Relaxed crystal structures

Be5O4F2 (Amm2), relaxed in r2SCAN:
{"group": "Amm2", "cell": {"a": 7.13, "b": 2.725, "c": 8.877}, "sites": [["Be", "2a", 0, 0, 0.4355], ["Be", "2a", 0, 0, 0.6831], ["Be", "2b", 0.5, 0, 0.392], ["Be", "4c", 0.2994, 0, 0.0984], ["O", "2a", 0, 0, 0.8491], ["O", "2b", 0.5, 0, -0.0003], ["O", "4c", 0.1733, 0, 0.5728], ["F", "4c", 0.3368, 0, 0.2754]]}

AlSi3O2N4H (Amm2), relaxed in r2SCAN:
{"group": "Amm2", "cell": {"a": 7.645, "b": 2.948, "c": 9.69}, "sites": [["Si", "2a", 0, 0, 0.455], ["H", "2a", 0, 0, 0.7644], ["Al", "2b", 0.5, 0, 0.3855], ["Si", "4c", 0.2952, 0, 0.1067], ["N", "2a", 0, 0, 0.8686], ["N", "2b", 0.5, 0, 0.0114], ["N", "4c", 0.1872, 0, 0.5605], ["O", "4c", 0.3295, 0, 0.2688]]}

AlSi3O3N3 (Amm2), relaxed in r2SCAN:
{"group": "Amm2", "cell": {"a": 7.671, "b": 2.911, "c": 9.608}, "sites": [["Si", "2a", 0, 0, 0.455], ["Al", "2b", 0.5, 0, 0.3835], ["Si", "4c", 0.2949, 0, 0.1041], ["O", "2a", 0, 0, 0.8752], ["N", "2b", 0.5, 0, 0.0106], ["N", "4c", 0.1892, 0, 0.5533], ["O", "4c", 0.3281, 0, 0.2676]]}

La2O2S (Amm2), relaxed in r2SCAN:
{"group": "Amm2", "cell": {"a": 4.13, "b": 4.008, "c": 12.71}, "sites": [["La", "2a", 0, 0, 0], ["La", "2b", 0.5, 0, 0.6932], ["O", "2a", 0, 0, 0.5967], ["O", "2b", 0.5, 0, 0.0852], ["S", "2a", 0, 0, 0.3171]]}

Th4N4S3 (Amm2), relaxed in r2SCAN:
{"group": "Amm2", "cell": {"a": 8.431, "b": 4.015, "c": 12.909}, "sites": [["Th", "2a", 0, 0, 0], ["Th", "2b", 0.5, 0, 0.0158], ["Th", "4c", 0.2374, 0, 0.6833], ["N", "2a", 0, 0, 0.5894], ["N", "2b", 0.5, 0, 0.6131], ["N", "4c", 0.2446, 0, 0.0875], ["S", "2a", 0, 0, 0.3149], ["S", "4c", 0.3725, 0, 0.3513]]}

AlTa3O3N4 (Amm2), relaxed in r2SCAN:
{"group": "Amm2", "cell": {"a": 7.291, "b": 3.803, "c": 9.759}, "sites": [["Al", "2a", 0, 0, 0], ["Ta", "2b", 0.5, 0, 0.0134], ["Ta", "4c", 0.2224, 0, 0.6834], ["N", "2a", 0, 0, 0.544], ["N", "2b", 0.5, 0, 0.5884], ["N", "4c", 0.2404, 0, 0.122], ["O", "2a", 0, 0, 0.8111], ["O", "4c", 0.3323, 0, 0.8609]]}

Zn5O4F2 (Amm2), relaxed in r2SCAN:
{"group": "Amm2", "cell": {"a": 8.018, "b": 3.325, "c": 10.977}, "sites": [["Zn", "2a", 0, 0, 0.4355], ["Zn", "2a", 0, 0, 0.6936], ["Zn", "2b", 0.5, 0, 0.3865], ["Zn", "4c", 0.2979, 0, 0.0855], ["O", "2a", 0, 0, 0.8573], ["O", "2b", 0.5, 0, -0.0157], ["O", "4c", 0.1741, 0, 0.5707], ["F", "4c", 0.3256, 0, 0.2651]]}
